Relaxed surfaces of Sc2Zr2N3 (C2/m)

Miller indices refer to the conventional cell with roughly a = 10.7 Å, b = 3.3 Å, c = 5.6 Å, beta = 100.8°. A slab's termination, or an adsorbate's site, needn't be the most stable one. Unless it was free, the lattice is the bulk crystal's, which may come from another functional.

A (31-1) slab with NSc2Zr2 beyond the crystal's formula (N28Sc20Zr20), relaxed in r2SCAN:
68
Lattice="7.1297 0 0 -1.5069 11.5947 0 0 0 24.3353" pbc="T T F"
N 5.667 4.345 7.485
N 1.345 10.148 7.511
N 0.014 0.018 7.573
Zr 2.128 0.576 7.565
N 4.259 1.424 7.624
Zr 5.065 6.45 7.57
N -0.072 7.245 7.564
Sc 6.364 2.144 7.706
Sc 3.642 3.527 7.676
Zr 0.58 5.134 7.698
Sc 1.998 8.047 7.654
Sc -0.734 9.437 7.699
Zr 3.487 10.984 7.717
Zr 5.674 4.347 9.802
Zr 1.358 10.123 9.831
Sc 4.299 1.482 9.928
N 6.39 2.149 9.876
Zr 1.389 3.011 9.915
N 3.54 3.61 9.866
N 0.712 5.112 9.883
Sc 2.797 5.786 9.902
Sc -0.007 7.268 9.898
N 2.077 7.961 9.851
Zr 4.207 8.772 9.9
N -0.774 9.424 9.877
N 3.506 10.915 9.882
Sc 5.607 11.582 9.891
Zr 2.112 7.926 12.045
Zr 6.424 2.127 12.064
N 2.813 5.807 12.147
N 7.127 0.013 12.15
N 4.286 1.471 12.177
N 1.431 2.93 12.189
Sc 3.504 3.626 12.168
Sc 0.74 5.111 12.167
N -0.042 7.265 12.158
N 4.247 8.723 12.185
Sc -0.815 9.425 12.165
Sc 3.552 10.905 12.171
Zr 2.132 0.81 12.29
Zr 4.95 6.61 12.272
Sc 4.251 1.468 14.437
Sc 1.447 2.95 14.433
Zr 2.855 5.725 14.42
Sc -0.055 7.254 14.407
Sc 4.26 8.749 14.444
Zr -1.47 11.559 14.435
N 2.167 0.775 14.484
N 3.532 3.624 14.452
Zr 5.699 4.389 14.534
N 0.704 5.126 14.469
N 4.983 6.587 14.46
N -0.769 9.416 14.453
Zr 1.379 10.208 14.505
N 3.511 10.907 14.459
Zr 3.664 3.602 16.637
Sc 5.01 6.592 16.629
Zr -0.75 9.347 16.618
Sc 3.471 10.894 16.636
Sc 2.246 0.689 16.681
Sc 0.602 5.209 16.66
N -0.015 7.312 16.711
N 4.316 1.491 16.771
Zr 6.309 2.286 16.765
Zr 2.116 8.161 16.77
N 4.23 8.719 16.763
N 1.392 10.183 16.824
N 5.707 4.391 16.85

A (31-1) slab with NSc2Zr2 beyond the crystal's formula (N13Sc10Zr10), relaxed in r2SCAN:
33
Lattice="6.4431 0 0 -3.111 6.4152 0 0 0 24.3353" pbc="T T F"
N 0.053 3.201 7.498
Zr 4.879 1.737 7.589
N 3.276 3.199 7.582
Sc 1.653 1.705 7.69
Zr -1.559 4.696 7.708
Sc 1.663 4.725 7.677
Zr 0.052 3.202 9.813
N 1.642 1.608 9.876
Sc 3.235 3.238 9.913
N -1.579 4.823 9.893
N 1.705 4.807 9.874
Sc -3.091 6.406 9.911
Zr 0.031 6.365 9.895
Zr 1.724 4.852 12.054
N 3.188 0.015 12.182
Sc 1.651 1.569 12.165
N 3.253 3.211 12.168
Sc -1.588 4.853 12.17
N 3.318 6.407 12.154
Zr 4.781 1.57 12.281
Sc 3.153 0.016 14.425
Zr 0.031 0.057 14.44
N 1.641 1.598 14.442
Sc 3.27 3.184 14.422
N 4.801 1.615 14.461
Zr 0.011 3.22 14.523
N -1.58 4.813 14.459
Zr 1.622 1.726 16.627
Sc -1.59 4.717 16.645
Sc 4.842 1.696 16.658
Zr 1.627 4.685 16.746
N 0.009 3.221 16.837
N 3.229 3.223 16.754

A (31-1) slab with Sc4 beyond the crystal's formula (N30Sc24Zr20), relaxed in r2SCAN:
74
Lattice="7.1297 0 0 -1.5069 11.5947 0 0 0 26.6279" pbc="T T F"
N 1.344 10.121 7.506
Zr 2.155 0.573 7.647
N 4.286 1.421 7.605
Sc 3.574 3.388 7.646
Sc 2.149 8.167 7.644
N -1.49 11.583 7.62
Sc 6.426 2.036 7.695
Sc -0.789 9.52 7.706
Zr 3.463 10.976 7.758
Zr 5.707 4.364 9.714
N 3.525 3.691 9.768
N 2.092 7.906 9.794
Zr 1.36 10.092 9.827
Sc 4.322 1.5 9.925
N 6.413 2.188 9.853
Zr 1.376 3.053 9.937
N 0.657 5.09 9.941
Sc 0.01 7.237 9.948
Zr 4.198 8.765 9.943
N -0.798 9.377 9.852
N 3.51 10.912 9.921
Sc 5.598 11.58 9.922
Sc 2.766 5.783 9.989
Zr 6.419 2.14 12.062
Sc 3.518 3.63 12.15
Zr 2.112 7.935 12.087
N 0.004 0.013 12.156
Zr 2.139 0.825 12.248
N 4.279 1.482 12.165
N 1.425 2.934 12.175
Sc 0.712 5.107 12.217
N 2.812 5.782 12.159
Zr 4.942 6.616 12.244
N -0.042 7.254 12.159
N 4.242 8.734 12.195
Sc -0.803 9.416 12.155
Sc 3.541 10.906 12.176
Sc 4.267 1.465 14.411
Zr 2.84 5.747 14.38
N -0.77 9.433 14.433
Zr -1.47 11.551 14.384
N 2.167 0.79 14.469
Sc 1.461 2.942 14.478
N 3.554 3.639 14.452
N 0.7 5.091 14.463
N 4.975 6.559 14.472
Sc -0.069 7.261 14.452
Sc 4.275 8.751 14.473
Zr 1.36 10.232 14.541
N 3.514 10.913 14.469
Zr 5.69 4.433 14.566
Sc 2.213 0.789 16.639
N 4.322 1.482 16.687
Zr 3.603 3.52 16.69
Sc 0.657 5.073 16.703
Sc 5.003 6.587 16.706
N -0.038 7.255 16.707
Zr -0.726 9.402 16.685
Sc 3.462 10.93 16.68
N 5.695 4.384 16.775
Zr 2.112 8.075 16.801
N 4.27 8.79 16.776
N 1.38 10.261 16.834
Zr 6.402 2.209 16.914
N 1.454 2.881 16.86
Sc 5.683 4.536 18.933
Zr 0.009 7.191 18.87
Sc 4.261 8.647 18.922
Sc 1.405 3.184 18.982
N 0.693 5.151 19.023
Zr 2.824 5.999 18.981
N 4.962 6.584 19.008
Sc 1.323 10 18.984
N 2.128 8.046 19.122
